Tetragonal SrCaAl from first principles

This crystal was built from SrMgZn (P4/nmm; itself a constructed crystal) by replacing Mg by Ca, then replacing Zn by Al.

Method
The DFT code relaxed the cell in r2SCAN, with the DFT code's soft PAW datasets, plane waves to 500 eV, Gaussian smearing of 0.1 eV. A copy was also relaxed with the hybrid HSE06, PBEsol and the machine-learned potential PET-MAD-S 1.6.

Computing times, on virtual CPUs of a shared Intel Xeon server
Method | k-points | One run
r2SCAN | 7×7×4 | 67 s on 1 CPU
PBEsol | 7×7×4 | 42 s on 1 CPU
r2SCAN+D3(BJ) | 7×7×4 | 33 s on 1 CPU
HSEsol | 6×6×3 | 63 s on 2 CPUs
HSE06 | 6×6×3 | 70 s on 2 CPUs
PET-MAD-S 1.6 | n/a | under 1 s on 1 CPU
One run is the wall time to compute the 6-atom cell from scratch, at fixed geometry with those k-points, plus any analysis of its bands, orbitals and charges, which differs between methods.

HSE06 tends to make a metal's bands too wide and its moments too large, so a GGA is often nearer to measurement. The density of states is a broadened average over interpolated bands, and can be 20% or more from the value at the Fermi level itself.

Structure
{"space_group": "P4/nmm (No. 129, origin choice 1)", "abc_angstrom": [4.967, 4.967, 8.747], "angles": [90, 90, 90], "sites": [["Ca", "2a", 0, 0, 0], ["Al", "2c", 0, 0.5, 0.2401], ["Sr", "2c", 0.5, 0, 0.3628]]}

Properties
Property | r2SCAN | HSE06 | PBEsol | PET-MAD-S 1.6
Formation energy (eV/atom) | −0.113 | −0.085 | −0.073 | −0.121
Volume per atom (Å³) | 35.97 | 36.29 | 34.48 | 35.96
Density of states at E_F (states/eV per atom) | 0.87 | 0.63 | 1.03 | n/a
Highest phonon at Γ (cm⁻¹) | 206 | 208 | 208 | 250

It has no band gap in r2SCAN, and the states at the Fermi level are mainly Al p. It has none in HSEsol or HSE06 either.

Stability
At 0 K, r2SCAN finds no imaginary vibration at the zone centre, though PET-MAD-S 1.6 finds almost no stiffness against one strain.